Relaxed structures: Si0.3125Ge0.6875/Si0.6875Ge0.3125 on Si(110)

Each layer is strained to the substrate's lattice, and an alloy is one quasirandom cell.

A superlattice of the two layers (Ge64Si64), relaxed in r2SCAN:
128
Lattice="7.682 0 0 0 10.864 0 0 0 31.5945" pbc="T T T"
Si 0.029 0.014 1.019
Ge 1.882 4.091 1.012
Ge 5.8 4.096 0.989
Si 0 5.506 0.961
Ge 3.842 5.468 1.012
Si 1.906 9.494 0.995
Ge 5.774 9.498 1.014
Si 3.811 10.83 0.99
Si 1.914 8.187 2.948
Si 0.003 1.317 2.97
Ge 3.837 1.317 2.95
Ge 1.888 2.728 3.022
Ge 5.793 2.708 2.966
Ge 0.001 6.808 2.956
Ge 3.839 6.831 3.001
Si 5.768 8.187 3.02
Ge 1.911 9.474 4.95
Ge 7.65 0.007 4.958
Ge 5.764 4.046 4.982
Si 1.916 4.058 4.994
Ge 3.814 5.447 4.99
Ge 0.025 5.451 4.979
Si 5.771 9.454 4.992
Ge 3.872 10.848 4.98
Ge 0.006 1.304 7.013
Ge 3.833 1.311 7.016
Ge 1.915 2.747 6.974
Ge 5.765 2.721 7.006
Ge 3.864 6.815 6.99
Ge 7.659 6.788 7.009
Ge 1.911 8.205 7.02
Si 5.771 8.193 6.975
Si 0.022 0.005 9.015
Ge 1.89 4.09 8.994
Ge 5.792 4.082 8.999
Ge 3.848 5.471 8.997
Si 7.675 5.475 8.986
Si 1.915 9.522 9.014
Ge 5.764 9.499 8.994
Si 3.817 10.849 8.992
Si 1.915 8.193 10.948
Si 0.003 1.311 10.96
Ge 3.837 1.318 10.959
Ge 1.889 2.724 11.007
Ge 5.792 2.698 10.976
Ge 0.002 6.812 10.952
Ge 3.838 6.837 10.985
Si 5.766 8.188 11.004
Ge 7.652 0.004 12.953
Si 1.916 4.058 12.98
Ge 5.764 4.052 12.979
Ge 3.814 5.448 12.969
Ge 0.025 5.456 12.973
Ge 1.914 9.464 12.958
Si 5.768 9.45 12.982
Ge 3.87 10.843 12.981
Ge 0 1.323 14.994
Ge 3.84 1.309 15.012
Ge 5.758 2.744 15.017
Ge 1.924 2.757 14.972
Ge 3.872 6.773 15
Ge 7.652 6.795 14.996
Ge 1.924 8.182 15.022
Si 5.759 8.197 14.974
Si 1.944 4.085 16.945
Si 3.851 5.412 16.949
Si 5.766 9.497 16.944
Si 5.738 4.055 16.995
Ge 7.673 5.425 17.002
Si 1.916 9.528 16.993
Si 3.847 10.841 16.994
Si 7.676 10.847 16.963
Si 3.862 1.318 18.919
Si 7.661 1.338 18.871
Ge 1.923 2.706 18.89
Si 5.759 2.679 18.885
Si 0.005 6.82 18.936
Ge 3.837 6.815 18.865
Si 1.897 8.179 18.909
Si 5.786 8.17 18.893
Si 1.884 4.08 20.843
Ge 5.803 4.06 20.827
Ge 3.821 5.429 20.846
Si 5.747 9.476 20.848
Si 3.844 10.825 20.835
Ge 7.679 -0.001 20.852
Si 0.023 5.481 20.858
Si 1.936 9.481 20.859
Si 0.005 1.319 22.84
Ge 3.836 1.293 22.811
Ge 1.895 2.732 22.807
Ge 5.786 2.707 22.838
Si 0.002 6.813 22.797
Ge 3.842 6.807 22.837
Si 1.9 8.18 22.822
Si 5.784 8.175 22.808
Si 1.937 4.085 24.761
Si 5.746 4.066 24.785
Si 3.844 5.41 24.76
Ge 7.679 5.458 24.773
Si 1.907 9.5 24.772
Si 5.777 9.496 24.762
Si 3.841 10.822 24.79
Si 0.001 10.857 24.767
Si 3.861 1.317 26.71
Si 7.662 1.344 26.681
Ge 1.922 2.71 26.705
Si 5.76 2.688 26.676
Si 0.004 6.816 26.738
Ge 3.839 6.809 26.678
Si 1.896 8.173 26.708
Si 5.787 8.169 26.708
Ge 5.802 4.054 28.629
Si 3.845 10.828 28.633
Ge 7.678 0 28.657
Si 1.884 4.08 28.656
Ge 3.821 5.427 28.664
Si 0.022 5.475 28.661
Si 1.933 9.489 28.651
Si 5.749 9.479 28.656
Ge 3.83 1.296 30.611
Ge 1.886 2.721 30.606
Ge 5.794 2.684 30.624
Si 0.008 6.808 30.604
Ge 3.835 6.845 30.625
Si 1.889 8.199 30.618
Si 5.794 8.171 30.606
Si 0.01 1.301 30.656
